Relaxed structures from a DFT study of these cases:
- the reaction O-H* + Hf(NMe2)4 → O-Hf(NMe2)3* + HNMe2 (Hf(NMe2)4 = tetrakis(dimethylamido)hafnium) at a full inhibitor layer of acetic acid (bound by AcOH + OH* → C2H3O2* + H2O; 5.6 per nm²), less one molecule per cell, on Cu2O(100) with 5.6 bridging OH per nm² (a model of copper's native oxide)
- the reaction Hf(NMe2)4 → Hf(NMe2)3* + NMe2* (Hf(NMe2)4 = tetrakis(dimethylamido)hafnium) at a full inhibitor layer of acetic acid (bound by AcOH + OH* → C2H3O2* + H2O; 5.6 per nm²), less one molecule per cell, on Cu2O(100) with 5.6 bridging OH per nm² (a model of copper's native oxide)
- the reaction [C2H3O2]* + Hf(NMe2)4 → NMe2* + [C2H3O2]Hf(NMe2)3* (Hf(NMe2)4 = tetrakis(dimethylamido)hafnium) at a full inhibitor layer of acetic acid (bound by AcOH + OH* → C2H3O2* + H2O; 5.6 per nm²), less one molecule per cell, on Cu2O(100) with 5.6 bridging OH per nm² (a model of copper's native oxide)
- tetrakis(dimethylamido)hafnium adsorbed on a full inhibitor layer of acetic acid (bound by AcOH + OH* → C2H3O2* + H2O; 5.6 per nm²), less one molecule per cell, on Cu2O(100) with 5.6 bridging OH per nm² (a model of copper's native oxide)
- the reaction [C2H3O2]* + Hf(NMe2)4 → NMe2* + [C2H3O2]Hf(NMe2)3* (Hf(NMe2)4 = tetrakis(dimethylamido)hafnium) at a full inhibitor layer of acetic acid (bound by AcOH + OH* → C2H3O2* + H2O; 5.6 per nm²) on Cu2O(100) with 5.6 bridging OH per nm² (a model of copper's native oxide)
- tetrakis(dimethylamido)hafnium adsorbed on a full inhibitor layer of acetic acid (bound by AcOH + OH* → C2H3O2* + H2O; 5.6 per nm²) on Cu2O(100) with 5.6 bridging OH per nm² (a model of copper's native oxide)
- the reaction Hf(NMe2)4 → Hf(NMe2)3* + NMe2* (Hf(NMe2)4 = tetrakis(dimethylamido)hafnium) at a full inhibitor layer of acetic acid (bound by AcOH + OH* → C2H3O2* + H2O; 5.6 per nm²) on Cu2O(100) with 5.6 bridging OH per nm² (a model of copper's native oxide)

They can include metastable forms and reference structures, such as a clean host or a free molecule. Learned potentials proposed many of the starting structures, and made any amorphous part.

A slab (C24Cu64H56HfN4O48), relaxed in r2SCAN+rVV10 with the first 56 atoms held:
197
Lattice="11.9648 0 0 0 11.9648 0 0 0 32.5" pbc="T T F"
H 2.984 0.804 6.008
H 8.967 0.816 6.012
H 5.975 3.802 6.002
H 11.955 3.81 6.005
H 2.991 6.791 6.003
H 8.97 6.787 6
H 5.982 9.79 6.003
H 11.963 9.783 6.015
O 5.976 2.989 6.521
O 11.957 2.994 6.521
O 2.989 5.976 6.522
O 8.971 5.975 6.521
O 5.98 8.975 6.521
O 11.962 8.967 6.53
O 2.984 11.954 6.526
O 8.966 11.963 6.525
Cu 1.565 0.014 7.71
Cu 4.402 0.014 7.711
Cu 7.549 0.019 7.711
Cu 10.384 0.017 7.71
Cu 1.411 3.013 7.706
Cu 4.558 3.011 7.706
Cu 7.394 3.013 7.707
Cu 10.54 3.014 7.707
Cu 1.57 6.001 7.707
Cu 4.406 5.999 7.708
Cu 7.552 5.999 7.706
Cu 10.388 6.001 7.708
Cu 1.416 8.988 7.714
Cu 4.563 8.997 7.707
Cu 7.397 8.995 7.708
Cu 10.542 8.988 7.713
O 5.975 0.001 8.656
O 2.984 2.989 8.651
O 8.967 2.991 8.653
O 5.98 5.982 8.652
O 11.962 5.983 8.652
O 2.992 8.972 8.655
O 8.968 8.971 8.656
O 11.957 11.963 8.655
Cu 2.983 1.487 9.713
Cu 5.978 1.505 9.71
Cu 8.969 1.488 9.714
Cu 11.959 1.503 9.708
Cu 2.985 4.491 9.708
Cu 5.98 4.481 9.716
Cu 8.97 4.493 9.71
Cu 11.96 4.482 9.714
Cu 2.989 7.469 9.715
Cu 5.978 7.486 9.708
Cu 8.969 7.469 9.718
Cu 11.961 7.485 9.71
Cu 2.986 10.476 9.71
Cu 5.977 10.463 9.717
Cu 8.969 10.476 9.71
Cu 11.958 10.46 9.715
O 2.913 0.008 10.767
O 9.019 0.002 10.776
O 0.041 2.986 10.784
O 5.99 2.979 10.798
O 3.076 5.983 10.778
O 9.069 5.977 10.78
O 0.201 8.973 10.784
O 5.648 8.96 10.796
Cu 7.287 8.932 11.62
Cu 10.52 8.992 11.594
Cu 7.547 2.989 11.805
Cu 4.627 5.844 11.769
Cu 1.581 6.157 11.837
Cu 4.43 11.895 11.804
Cu 7.479 11.898 11.788
Cu 10.508 3.026 11.853
Cu 1.534 3.076 11.861
Cu 4.48 3.072 11.862
Cu 7.589 5.851 11.868
Cu 10.564 6.049 11.864
Cu 1.796 8.97 11.914
Cu 1.472 11.925 11.92
Cu 10.446 11.932 11.935
Cu 4.143 8.991 12.13
O 8.905 9.112 12.462
O 5.953 11.705 12.741
O 9.02 3.072 12.896
O 3.001 3.218 12.929
O 6.07 5.686 12.886
O 0.108 6.172 12.927
O 11.933 11.853 12.988
Cu 2.973 1.25 13.402
Cu 8.849 1.227 13.524
Cu 8.92 7.557 13.474
Cu 3.06 4.911 13.646
Cu 6.299 7.408 13.642
Cu 8.861 10.618 13.608
Cu 3.047 10.658 13.567
Cu 6.164 1.256 13.68
Cu 0.021 4.471 13.654
Cu 0.739 10.2 13.731
Cu 0.136 1.496 13.817
Cu 9.192 4.687 13.846
Cu 11.652 7.769 13.751
Cu 6.277 4.171 13.884
O 5.415 9.061 13.873
Cu 2.292 8.42 14.268
O 3.275 6.539 14.608
O 11.078 9.316 14.631
O 6.379 2.635 14.91
O 0.03 3.025 14.888
O 9.053 6.333 14.914
C 5.303 9.786 14.93
O 4.407 10.655 15.036
O 3.427 1.661 15.23
O 9.222 1.148 15.454
O 8.762 10.943 15.455
H 0.909 6.579 15.616
O 6.94 6.678 15.571
O 10.089 3.855 15.703
H 7.259 9.392 15.651
C 11.048 3.111 15.83
H 3.875 4.325 15.8
C 8.096 6.323 15.823
C 3.792 6.494 15.802
C 11.032 9.646 15.9
H 1.243 4.896 16.041
C 6.256 9.527 16.042
C 9.025 0.063 16.051
H 6.762 0.363 16.112
O 1.651 8.66 16.092
O 1.841 0.44 16.228
C 2.694 1.372 16.209
C 6.4 2.465 16.232
Cu 1.84 10.5 16.196
O 11.567 10.682 16.296
H 5.115 0.788 16.408
C 4.211 5.188 16.378
H 5.302 5.173 16.43
H 11.612 5.592 16.367
C 0.725 5.815 16.373
H 9.303 8.527 16.398
O 3.95 7.534 16.468
H 5.956 8.591 16.511
C 6.136 1.058 16.669
H 10.839 7.772 16.844
C 10.295 8.719 16.804
H 6.252 10.334 16.769
H 11.637 1.328 16.854
O 6.588 3.385 17.001
C 11.325 2.348 17.077
H 2.362 3.23 17.146
C 8.479 5.9 17.204
H 9.555 5.808 17.314
C 2.819 2.275 17.41
H 8.01 4.935 17.4
H 3.842 5.133 17.405
C 9.064 0.016 17.555
H 3.868 2.482 17.627
H 0.189 2.839 17.589
H 6.299 0.953 17.739
H 10.449 2.369 17.717
N 1.171 6.262 17.669
H 4.399 10.373 17.744
H 10.216 9.138 17.802
H 8.069 6.622 17.912
H 8.425 11.176 17.918
H 10.089 11.769 17.861
H 8.753 0.969 17.976
Hf 2.222 8.027 17.986
N 2.344 10.318 18.173
H 3.729 11.938 18.203
H 2.32 1.872 18.286
H 5.38 8.546 18.387
C 3.677 10.861 18.397
H 1.234 0.134 18.469
H 1.398 4.378 18.622
H 11.706 4.997 18.582
C 0.798 5.298 18.679
H 5.774 6.859 18.727
H 0.389 10.602 18.888
C 1.355 11.104 18.905
H 11.179 7.334 19.058
C 5.219 7.739 19.095
N 3.816 7.454 19.267
H 3.985 10.702 19.441
H 0.933 5.707 19.679
N 0.979 8.238 19.73
C 11.563 7.877 19.918
H 1.667 11.226 19.949
H 5.681 8.034 20.051
H 10.93 8.77 20.073
H 4.21 5.59 20.184
C 3.657 6.528 20.365
H 2.611 6.282 20.53
H 11.423 7.251 20.815
H 2.505 9.189 20.816
C 1.487 8.82 20.95
H 4.053 6.947 21.304
H 0.852 9.646 21.308
H 1.51 8.076 21.763

A slab (C16Cu64H32O48), relaxed in r2SCAN+rVV10 with the first 56 atoms held:
160
Lattice="11.9648 0 0 0 11.9648 0 0 0 25" pbc="T T F"
H 2.984 0.804 6.008
H 8.967 0.816 6.012
H 5.975 3.802 6.002
H 11.955 3.81 6.005
H 2.991 6.791 6.003
H 8.97 6.787 6
H 5.982 9.79 6.003
H 11.963 9.783 6.015
O 5.976 2.989 6.521
O 11.957 2.994 6.521
O 2.989 5.976 6.522
O 8.971 5.975 6.521
O 5.98 8.975 6.521
O 11.962 8.967 6.53
O 2.984 11.954 6.526
O 8.966 11.963 6.525
Cu 1.565 0.014 7.71
Cu 4.402 0.014 7.711
Cu 7.549 0.019 7.712
Cu 10.384 0.017 7.71
Cu 1.411 3.013 7.706
Cu 4.558 3.011 7.706
Cu 7.394 3.013 7.707
Cu 10.54 3.014 7.707
Cu 1.57 6.001 7.707
Cu 4.406 5.999 7.708
Cu 7.552 5.999 7.706
Cu 10.388 6.001 7.708
Cu 1.416 8.988 7.714
Cu 4.563 8.997 7.707
Cu 7.397 8.995 7.708
Cu 10.542 8.988 7.713
O 5.975 0.001 8.656
O 2.984 2.989 8.651
O 8.967 2.991 8.653
O 5.98 5.982 8.652
O 11.962 5.983 8.652
O 2.992 8.972 8.655
O 8.968 8.971 8.656
O 11.957 11.963 8.655
Cu 2.983 1.487 9.713
Cu 5.978 1.505 9.71
Cu 8.969 1.488 9.714
Cu 11.959 1.503 9.708
Cu 2.985 4.491 9.708
Cu 5.98 4.481 9.716
Cu 8.97 4.493 9.71
Cu 11.96 4.482 9.714
Cu 2.989 7.469 9.715
Cu 5.978 7.486 9.708
Cu 8.969 7.469 9.718
Cu 11.961 7.485 9.71
Cu 2.986 10.476 9.71
Cu 5.977 10.463 9.717
Cu 8.969 10.476 9.71
Cu 11.958 10.46 9.715
O 9.016 -0.001 10.783
O 0.054 2.995 10.794
O 5.904 2.992 10.792
O 2.966 5.974 10.781
O 8.994 5.967 10.788
O 5.984 8.973 10.799
O 11.921 8.974 10.797
O 3.006 11.96 10.794
Cu 7.436 2.876 11.796
Cu 10.496 2.915 11.821
Cu 4.461 6.09 11.835
Cu 7.478 6.055 11.826
Cu 7.501 8.913 11.829
Cu 1.46 9.034 11.843
Cu 4.526 11.888 11.827
Cu 10.479 0.02 11.894
Cu 1.521 2.906 11.905
Cu 4.413 2.9 11.877
Cu 1.488 6.028 11.86
Cu 10.477 5.975 11.877
Cu 10.421 8.943 11.865
Cu 4.494 9.012 11.871
Cu 7.557 11.85 11.89
Cu 1.575 0.023 11.951
O 8.958 2.669 12.798
O 0.028 0.132 12.941
O 0.014 6.078 12.942
O 5.97 6.227 12.858
O 8.943 8.893 12.935
O 2.966 9.143 12.877
O 6.025 11.724 12.885
O 2.974 2.724 13.001
Cu 5.92 4.552 13.625
Cu 9.12 10.755 13.561
Cu 8.943 4.299 13.659
Cu 2.958 7.519 13.743
Cu 3.386 0.949 13.788
Cu 5.999 1.387 13.762
Cu 2.956 4.365 13.8
Cu 11.809 4.509 13.865
Cu 8.889 7.332 13.863
Cu 11.76 7.594 13.945
Cu 11.663 10.592 13.933
Cu 11.696 1.59 13.992
Cu 8.864 1.295 14.068
Cu 5.72 7.593 14.084
Cu 2.526 10.482 14.078
Cu 5.186 10.916 14.31
O 5.962 2.995 14.688
O 8.825 5.758 14.834
O 2.875 5.948 14.769
O 11.588 3.088 15.047
O 11.521 9.089 15.011
O 8.219 10.483 15.277
O 2.973 1.123 15.693
O 1.848 11.154 15.666
O 8.602 0.656 15.8
O 5.606 8.252 15.791
C 5.739 3.312 15.972
O 4.76 10.325 16.004
C 8.495 5.375 16.075
C 2.663 6.176 16.068
C 8.287 11.425 16.103
C 2.283 0.23 16.25
C 11.38 3.403 16.336
O 5.479 4.464 16.26
C 11.261 9.253 16.321
H 2.501 4.048 16.415
O 8.478 4.193 16.355
O 2.555 7.325 16.461
C 5.111 9.195 16.462
H 5.32 1.317 16.609
H 10.992 7.131 16.621
O 11.487 4.555 16.7
H 8.437 7.45 16.681
H 11.3 1.298 16.837
O 10.981 10.347 16.76
C 5.879 2.192 16.946
H 6.939 1.932 16.991
C 2.584 4.984 16.967
C 8.113 6.467 17.021
H 7.02 6.465 17.073
C 11.39 8.007 17.138
H 9.884 2.263 17.238
C 10.977 2.266 17.217
H 0.491 7.817 17.291
C 7.937 11.159 17.537
H 3.503 4.956 17.555
H 1.729 5.104 17.629
C 1.967 0.36 17.71
H 6.902 11.468 17.704
H 8.03 10.098 17.756
H 5.533 2.511 17.926
C 4.898 8.958 17.927
H 1.027 11.828 17.941
H 1.955 1.405 18.014
H 8.509 6.242 18.01
H 3.928 8.464 18.03
H 10.901 8.14 18.1
H 11.343 2.438 18.227
H 8.581 11.741 18.195
H 5.662 8.29 18.319
H 2.764 11.815 18.257
H 4.882 9.897 18.477

A slab (C24Cu64H56HfN4O48), relaxed in r2SCAN+rVV10 with the first 56 atoms held:
197
Lattice="11.9648 0 0 0 11.9648 0 0 0 32.5" pbc="T T F"
H 2.984 0.804 6.008
H 8.967 0.816 6.012
H 5.975 3.802 6.002
H 11.955 3.81 6.005
H 2.991 6.791 6.003
H 8.97 6.787 6
H 5.982 9.79 6.003
H 11.963 9.783 6.015
O 5.976 2.989 6.521
O 11.957 2.994 6.521
O 2.989 5.976 6.522
O 8.971 5.975 6.521
O 5.98 8.975 6.521
O 11.962 8.967 6.53
O 2.984 11.954 6.526
O 8.966 11.963 6.525
Cu 1.565 0.014 7.71
Cu 4.402 0.014 7.711
Cu 7.549 0.019 7.711
Cu 10.384 0.017 7.71
Cu 1.411 3.013 7.706
Cu 4.558 3.011 7.706
Cu 7.394 3.013 7.707
Cu 10.54 3.014 7.707
Cu 1.57 6.001 7.707
Cu 4.406 5.999 7.708
Cu 7.552 5.999 7.706
Cu 10.388 6.001 7.708
Cu 1.416 8.988 7.714
Cu 4.563 8.997 7.707
Cu 7.397 8.995 7.708
Cu 10.542 8.988 7.713
O 5.975 0.001 8.656
O 2.984 2.989 8.651
O 8.967 2.991 8.653
O 5.98 5.982 8.652
O 11.962 5.983 8.652
O 2.992 8.972 8.655
O 8.968 8.971 8.656
O 11.957 11.963 8.655
Cu 2.983 1.487 9.713
Cu 5.978 1.505 9.71
Cu 8.969 1.488 9.714
Cu 11.959 1.503 9.708
Cu 2.985 4.491 9.708
Cu 5.98 4.481 9.716
Cu 8.97 4.493 9.71
Cu 11.96 4.482 9.714
Cu 2.989 7.469 9.715
Cu 5.978 7.486 9.708
Cu 8.969 7.469 9.718
Cu 11.961 7.485 9.71
Cu 2.986 10.476 9.71
Cu 5.977 10.463 9.717
Cu 8.969 10.476 9.71
Cu 11.958 10.46 9.715
O 0.016 2.997 10.818
O 5.824 2.997 10.786
O 2.989 5.977 10.775
O 8.9 5.974 10.79
O 5.97 8.965 10.787
O 11.917 8.972 10.784
O 2.952 11.959 10.795
O 9.258 11.961 10.764
Cu 4.566 11.938 11.678
Cu 7.366 2.923 11.787
Cu 10.436 2.966 11.845
Cu 1.506 5.885 11.849
Cu 7.382 5.948 11.838
Cu 10.413 5.926 11.83
Cu 10.412 8.895 11.829
Cu 1.461 9.061 11.812
Cu 7.748 11.931 11.791
Cu 4.447 5.997 11.888
Cu 7.438 8.903 11.89
Cu 4.492 8.978 11.884
Cu 1.536 0.137 11.955
Cu 10.635 0.143 12
Cu 1.452 2.936 11.997
Cu 4.39 2.901 11.973
O 6.133 11.919 12.619
O 8.877 2.748 12.82
O 11.943 5.876 12.854
O 5.926 6.081 12.945
O 8.951 8.889 12.913
O 2.943 9.084 12.875
O 0.142 0.4 13.12
O 2.923 2.778 13.095
Cu 5.959 10.192 13.499
Cu 9.19 10.728 13.539
Cu 6.035 1.491 13.584
Cu 8.615 4.346 13.716
Cu 2.984 4.535 13.749
Cu 2.837 7.433 13.698
Cu 11.949 7.489 13.706
Cu 3.281 10.709 13.706
Cu 0.029 10.679 13.817
Cu 9.169 1.255 13.947
Cu 5.661 4.498 13.936
Cu 11.399 4.485 13.914
Cu 8.729 7.369 13.874
Cu 5.988 7.684 13.948
Cu 11.778 1.924 14.169
O 0.004 9.038 14.717
O 5.757 2.828 14.843
Cu 2.605 2.317 14.904
O 8.448 5.836 14.858
O 2.86 6.021 14.939
O 3.656 0.036 15.017
O 10.847 3.253 15.224
O 6.273 10.458 15.387
O 9.23 10.363 15.503
O 9.607 0.588 15.646
O 4.928 5.637 15.739
O 6.072 8.271 15.74
H 3.706 9.459 15.75
H 6.787 0.647 15.782
C 3.829 6.149 15.862
C 11.959 9.144 16.048
C 5.795 2.51 16.115
C 8.093 5.549 16.112
C 6.266 9.456 16.143
H 1.044 4.075 16.172
C 9.484 11.395 16.165
C 3.753 11.562 16.223
H 0.21 1.549 16.377
C 10.654 3.873 16.394
O 7.759 4.414 16.394
H 0.438 7.074 16.408
C 6.792 1.475 16.491
H 7.77 1.958 16.452
O 10.8 5.08 16.475
H 2.265 10.113 16.539
C 3.357 10.148 16.522
H 10.738 7.514 16.614
O 0.14 10.234 16.569
H 8.444 7.603 16.685
H 1.422 0.367 16.811
N 2.181 2.342 16.764
C 11.756 7.868 16.788
O 5.04 3.061 16.924
H 2.644 7.622 16.891
C 1.094 1.385 17.011
C 1.695 3.718 16.973
H 2.555 4.379 17.019
C 8.165 6.646 17.122
C 3.43 6.899 17.091
O 4.121 0.319 17.169
H 10.077 2.004 17.286
H 6.588 1.107 17.494
H 4.306 7.376 17.522
H 3.726 9.844 17.498
C 10.223 3.042 17.558
H 7.189 6.732 17.599
C 6.488 9.673 17.611
C 9.642 11.323 17.657
H 3.049 6.17 17.811
H 7.559 9.603 17.804
H 9.294 3.465 17.939
H 1.152 3.818 17.92
H 8.899 6.347 17.872
H 11.915 8.015 17.854
H 6.149 10.666 17.903
H 9.688 10.292 17.996
H 10.557 11.836 17.952
H 0.754 1.43 18.056
H 8.798 11.836 18.126
H 5.992 8.907 18.204
H 10.977 3.129 18.341
Hf 3.85 2.051 18.538
H 2.019 11.283 18.549
H 6.824 3.252 18.804
H 5.343 4.754 19.028
H 7.773 1.847 19.297
N 5.676 1.608 19.461
C 6.863 2.432 19.524
N 3.484 3.863 19.473
C 2.074 11.555 19.599
H 4.144 5.861 19.7
N 2.716 0.869 19.791
C 4.528 4.83 19.751
H 1.837 5.159 19.812
H 1.043 11.555 19.99
H 6.767 11.83 19.964
H 1.52 3.435 20.084
H 2.609 10.749 20.132
C 2.277 4.216 20.183
H 5.011 11.724 20.213
C 5.87 0.43 20.279
H 7.014 2.862 20.526
H 4.953 4.706 20.76
C 2.741 1.18 21.212
H 6.025 0.681 21.341
H 2.462 4.359 21.26
H 3.312 2.09 21.405
H 1.727 1.316 21.618
H 3.21 0.366 21.786

A slab (C24Cu64H56HfN4O48), relaxed in r2SCAN+rVV10 with the first 56 atoms held:
197
Lattice="11.9648 0 0 0 11.9648 0 0 0 32.5" pbc="T T F"
H 2.984 0.804 6.008
H 8.967 0.816 6.012
H 5.975 3.802 6.002
H 11.955 3.81 6.005
H 2.991 6.791 6.003
H 8.97 6.787 6
H 5.982 9.79 6.003
H 11.963 9.783 6.015
O 5.976 2.989 6.521
O 11.957 2.994 6.521
O 2.989 5.976 6.522
O 8.971 5.975 6.521
O 5.98 8.975 6.521
O 11.962 8.967 6.53
O 2.984 11.954 6.526
O 8.966 11.963 6.525
Cu 1.565 0.014 7.71
Cu 4.402 0.014 7.711
Cu 7.549 0.019 7.711
Cu 10.384 0.017 7.71
Cu 1.411 3.013 7.706
Cu 4.558 3.011 7.706
Cu 7.394 3.013 7.707
Cu 10.54 3.014 7.707
Cu 1.57 6.001 7.707
Cu 4.406 5.999 7.708
Cu 7.552 5.999 7.706
Cu 10.388 6.001 7.708
Cu 1.416 8.988 7.714
Cu 4.563 8.997 7.707
Cu 7.397 8.995 7.708
Cu 10.542 8.988 7.713
O 5.975 0.001 8.656
O 2.984 2.989 8.651
O 8.967 2.991 8.653
O 5.98 5.982 8.652
O 11.962 5.983 8.652
O 2.992 8.972 8.655
O 8.968 8.971 8.656
O 11.957 11.963 8.655
Cu 2.983 1.487 9.713
Cu 5.978 1.505 9.71
Cu 8.969 1.488 9.714
Cu 11.959 1.503 9.708
Cu 2.985 4.491 9.708
Cu 5.98 4.481 9.716
Cu 8.97 4.493 9.71
Cu 11.96 4.482 9.714
Cu 2.989 7.469 9.715
Cu 5.978 7.486 9.708
Cu 8.969 7.469 9.718
Cu 11.961 7.485 9.71
Cu 2.986 10.476 9.71
Cu 5.977 10.463 9.717
Cu 8.969 10.476 9.71
Cu 11.958 10.46 9.715
O 0.004 2.997 10.821
O 5.853 2.997 10.793
O 3.007 5.977 10.774
O 8.881 5.977 10.789
O 0.004 8.971 10.785
O 5.959 8.963 10.789
O 2.914 11.96 10.787
O 9.247 11.958 10.764
Cu 4.525 11.949 11.662
Cu 7.392 2.926 11.802
Cu 1.505 5.913 11.818
Cu 10.396 5.959 11.82
Cu 10.464 8.925 11.824
Cu 1.497 9.083 11.837
Cu 7.715 11.925 11.766
Cu 10.425 2.954 11.851
Cu 4.462 5.994 11.889
Cu 7.379 5.961 11.859
Cu 7.431 8.93 11.883
Cu 4.521 9.001 11.934
Cu 1.515 0.117 11.967
Cu 10.638 0.096 11.989
Cu 1.456 2.908 11.978
Cu 4.408 2.878 11.963
O 6.093 11.869 12.59
O 11.939 5.942 12.819
O 8.884 2.783 12.87
O 8.974 8.967 12.871
O 2.969 9.139 12.916
O 5.925 6.07 12.97
O 0.121 0.299 13.147
O 2.933 2.709 13.069
Cu 6.089 1.44 13.567
Cu 6.048 10.215 13.581
Cu 8.659 4.418 13.71
Cu 2.961 4.474 13.696
Cu 0.02 7.51 13.749
Cu 2.811 7.465 13.674
Cu 9.19 10.647 13.676
Cu 3.32 10.765 13.737
Cu 9.002 1.199 13.885
Cu 5.647 4.483 13.947
Cu 11.467 4.517 13.859
Cu 8.739 7.473 13.898
Cu 6.005 7.704 13.926
Cu 0.105 10.604 13.906
Cu 11.618 1.795 14.13
O 5.825 2.794 14.811
O 2.801 5.988 14.835
O 0.087 8.998 14.846
Cu 2.685 2.306 14.907
O 8.51 5.915 14.86
O 3.752 0.072 15.052
O 10.931 3.246 15.116
O 9.4 11.837 15.247
O 6.34 10.388 15.474
O 4.816 5.577 15.742
C 3.733 6.129 15.794
O 6.021 8.206 15.756
H 3.731 9.491 15.781
H 6.68 0.526 15.901
O 9.176 9.735 15.922
C 5.858 2.485 16.084
C 8.104 5.558 16.08
H 7.835 1.833 16.22
H 1.042 4.024 16.209
C 11.962 9.053 16.183
C 6.249 9.365 16.204
C 9.332 10.922 16.199
H 0.305 1.495 16.294
C 10.637 3.751 16.323
O 7.767 4.404 16.276
C 3.811 11.585 16.258
H 0.357 6.949 16.445
C 6.845 1.444 16.468
O 10.758 4.941 16.53
H 2.256 10.181 16.467
C 3.347 10.188 16.529
H 10.667 7.454 16.622
H 2.565 7.704 16.672
H 1.515 0.329 16.776
N 2.238 2.322 16.767
H 8.422 7.571 16.798
C 11.694 7.746 16.845
O 0.131 10.114 16.759
H 9.996 1.802 16.92
O 5.102 3.039 16.887
C 1.166 1.342 16.967
C 1.706 3.676 17.003
C 3.298 6.956 16.961
H 2.543 4.366 17.069
O 4.196 0.316 17.215
C 8.126 6.589 17.158
C 10.142 2.788 17.344
H 4.167 7.414 17.423
H 6.753 1.225 17.53
H 3.637 9.871 17.528
H 7.13 6.637 17.598
C 9.51 11.392 17.609
H 9.205 3.172 17.746
H 2.828 6.289 17.688
C 6.409 9.54 17.684
H 10.49 11.858 17.71
H 8.747 0.16 17.873
H 8.826 6.24 17.919
H 11.819 7.83 17.922
H 7.47 9.439 17.918
H 0.783 1.375 17.997
H 1.157 3.733 17.953
H 6.082 10.534 17.985
H 10.865 2.733 18.159
H 5.871 8.77 18.235
H 9.462 10.541 18.283
Hf 3.919 2.086 18.533
H 5.45 4.843 18.615
H 1.991 11.358 18.622
H 6.86 3.265 18.987
H 7.814 1.839 19.417
N 3.685 3.968 19.363
C 4.737 4.965 19.433
H 4.325 5.982 19.358
N 5.715 1.564 19.473
C 6.885 2.395 19.645
C 2.058 11.669 19.662
N 2.738 0.97 19.803
H 2.088 5.305 19.763
H 6.791 11.749 19.878
H 5.027 11.635 20.069
H 1.03 11.708 20.058
C 5.886 0.33 20.205
H 1.778 3.61 20.175
C 2.55 4.382 20.157
H 2.578 10.872 20.221
H 5.289 4.923 20.385
H 6.992 2.754 20.682
C 2.834 1.31 21.215
H 2.832 4.594 21.202
H 6.011 0.502 21.287
H 3.45 2.198 21.366
H 1.845 1.5 21.658
H 3.294 0.489 21.786
